Relaxed point defects in AuCuInAlSe4 (I-4)

Each is one defect in a periodic cell, named by the atoms that it adds and removes. Nearby atoms may have rearranged, and its site needn't be the most stable one. Unless it was free, the lattice is the bulk crystal's, which may come from another functional.

In in place of one Au atom (Al6Au5Cu6In7Se24, charge +2), relaxed in r2SCAN:
48
Lattice="2.9238 -8.7713 -5.7026 2.9238 8.7713 -5.7026 8.7713 -2.9238 5.7026" pbc="T T T"
In 5.844 -0.001 -11.394
Cu 5.854 -2.937 -8.557
Se 7.099 -4.44 -7.125
Se 4.619 -1.473 -7.095
Se 10.42 -1.494 -7.116
Se 7.088 1.443 -7.073
Se 4.6 4.359 -7.112
Au 8.645 -2.851 -5.837
Al 11.662 0.008 -5.711
Al 5.854 -5.818 -5.604
Al 5.832 -0.01 -5.607
Se 7.331 -7.154 -4.281
Se 4.359 -4.517 -4.29
Se 10.19 -4.522 -4.33
Se 4.351 1.312 -4.268
Se 10.224 1.3 -4.311
Se 7.307 -1.301 -4.235
Se 13.117 -1.324 -4.224
Se 7.303 4.549 -4.235
Se 4.427 7.144 -4.242
Cu 2.969 -5.858 -2.871
Cu 8.793 -5.843 -2.886
Cu 2.942 -0.02 -2.853
Cu 8.81 -0.01 -2.88
In 5.855 -2.95 -2.815
In 5.846 2.884 -2.82
In 5.905 -8.686 -2.736
In 11.618 -3.054 -2.73
Se 10.038 -7.313 -1.406
Se 7.53 -4.388 -1.415
Se 4.218 -1.47 -1.402
Se 10.044 -1.481 -1.406
Se 1.629 1.482 -1.422
Se 7.566 1.483 -1.433
Se 10.085 4.34 -1.426
Au 5.794 -5.771 -0.183
Au 5.852 0.074 -0.165
Au 11.656 -5.786 -0.131
Au 11.677 0.004 -0.126
Al 2.982 -2.959 -0.005
Al 8.767 -2.926 0.041
Al 8.754 2.902 0.092
Se 10.25 -4.206 1.433
Se 7.281 -1.612 1.384
Se 10.257 1.609 1.433
In 8.859 -5.93 2.782
Cu 5.881 -2.915 2.823
In 8.694 0.04 2.799

In in place of one Au atom (Al6Au5Cu6In7Se24, charge +1, atomic moments summing to 0.7 μB), loosely relaxed in r2SCAN:
48
Lattice="2.9238 -8.7713 -5.7026 2.9238 8.7713 -5.7026 8.7713 -2.9238 5.7026" pbc="T T T"
In 5.859 0.02 -11.369
Cu 5.835 -2.954 -8.558
In 8.824 0.011 -8.481
Se 7.148 -4.392 -7.109
Se 4.602 -1.461 -7.116
Se 10.464 -1.472 -7.102
Se 7.119 1.427 -7.117
Se 4.602 4.373 -7.103
Au 8.697 -2.824 -5.813
Al 5.852 -0.005 -5.651
Al 11.648 0.034 -5.663
Al 5.907 5.791 -5.667
Al 5.88 -5.806 -5.649
Se 7.312 -7.149 -4.271
Se 4.373 -4.526 -4.31
Se 10.204 -4.534 -4.321
Se 4.374 1.301 -4.297
Se 10.175 1.331 -4.312
Se 7.305 -1.289 -4.242
Se 13.035 -1.227 -4.155
Se 7.335 4.511 -4.249
Se 4.485 7.061 -4.198
Cu 8.797 -5.855 -2.885
Cu 2.974 -5.84 -2.868
Cu 2.961 -0.032 -2.87
Cu 8.805 -0.005 -2.861
In 11.735 2.839 -2.885
In 11.626 -3.001 -2.765
In 5.849 -2.948 -2.827
In 5.841 2.889 -2.826
Se 1.728 1.563 -1.504
Se 10.019 4.274 -1.476
Se 10.037 -7.323 -1.399
Se 7.529 -4.384 -1.428
Se 4.197 -1.502 -1.403
Se 10.027 -1.484 -1.385
Se 7.499 1.44 -1.415
Au 5.8 -5.774 -0.166
Au 11.648 -5.784 -0.128
Au 5.806 0.035 -0.122
Au 11.684 0.009 -0.116
Al 8.732 2.895 0.04
Al 8.753 -2.929 0.053
Se 10.229 -4.221 1.446
Se 7.287 -1.611 1.413
Se 10.237 1.631 1.404
Cu 5.874 -2.922 2.829
In 8.734 0.044 2.817

One Au vacancy (Al12Au11Cu12In12Se48, charge -1), relaxed in r2SCAN:
95
Lattice="-8.7713 -8.7713 -5.7026 8.7713 -8.7713 -5.7026 5.8475 -5.8475 11.4051" pbc="T T T"
Se -1.398 -16.013 -10.117
Cu -0.037 -14.691 -8.654
Se 1.274 -16.117 -7.148
Se -1.24 -13.178 -7.149
Se 4.591 -13.152 -7.109
Au 2.859 -14.587 -5.825
Au -2.965 -14.544 -5.795
Al 0 -11.71 -5.688
Al 5.874 -11.663 -5.709
Se 1.459 -18.831 -4.275
Se 4.377 -16.23 -4.305
Se -4.386 -12.988 -4.257
Se 1.457 -12.993 -4.266
Se -1.474 -10.395 -4.319
Se 4.39 -10.409 -4.281
Se 1.458 -7.145 -4.264
Se 7.292 -12.969 -4.242
Se -4.396 -7.116 -4.24
Cu 2.954 -17.539 -2.859
Cu 8.857 -11.642 -2.911
In -5.871 -8.836 -2.894
In 5.896 -8.742 -2.906
Cu 2.973 -5.857 -2.862
In -0.003 -14.644 -2.84
In 5.853 -14.643 -2.832
Cu -2.892 -11.687 -2.847
Cu 2.951 -11.706 -2.849
In -0.004 -8.804 -2.85
Cu -2.878 -5.845 -2.836
Se 4.196 -19.036 -1.425
Se 1.655 -16.089 -1.41
Se 7.515 -16.086 -1.4
Se -1.638 -13.182 -1.403
Se 4.199 -13.192 -1.395
Se -4.205 -10.237 -1.414
Se 1.658 -10.242 -1.412
Se 7.51 -10.228 -1.438
Se -1.628 -7.346 -1.397
Se 4.229 -7.347 -1.424
Se 1.678 -4.388 -1.428
Au 5.814 -17.551 -0.072
Au 5.819 -11.634 -0.096
Au -0.063 -5.73 -0.079
Au -0.082 -17.447 -0.026
Al 2.91 -14.633 0.045
Al 8.786 -14.616 0.029
Au -0.034 -11.653 -0.034
Al -2.935 -8.787 0.029
Al 2.932 -8.778 0.019
Al 8.771 -8.777 0.011
Al 2.902 -2.92 0.056
Se 1.411 -1.548 1.294
Se 7.318 -19.174 1.41
Se 4.386 -15.916 1.441
Se 1.44 -13.333 1.435
Se 7.305 -13.314 1.402
Se 4.384 -10.065 1.442
Se 1.458 -7.463 1.387
Se 7.303 -7.469 1.394
Se -1.482 -15.893 1.484
Se 10.248 -15.88 1.472
Se -1.479 -10.067 1.457
Cu 0.039 -8.769 2.845
In 2.924 -17.574 2.863
In 8.782 -17.564 2.856
Cu 11.805 -14.688 2.943
Cu 5.879 -14.619 2.859
Cu -0.043 -14.536 2.943
In -2.868 -11.753 2.929
In 2.926 -11.72 2.866
In 8.783 -11.715 2.861
Cu 5.888 -8.774 2.851
In 2.928 -5.874 2.861
Se 1.273 -16.122 4.282
Se 7.144 -16.104 4.3
Se 4.583 -13.161 4.304
Se 10.443 -13.153 4.281
Se 1.286 -10.261 4.294
Se 7.141 -10.258 4.299
Se 4.586 -7.316 4.296
Se 1.281 -4.399 4.274
Se -1.38 -13.232 4.446
Au 2.807 -14.551 5.626
Au 8.787 -14.585 5.661
Al -0.021 -11.733 5.695
Al 5.847 -11.691 5.74
Au 2.854 -8.714 5.654
Al 5.846 -5.853 5.743
Au 2.913 -2.941 5.673
Al 11.721 -11.72 5.756
Se 4.387 -10.376 7.121
Se 10.228 -10.39 7.09
Se 4.395 -4.552 7.143
In 5.8 -8.758 8.636
Se 4.33 -7.259 10.15
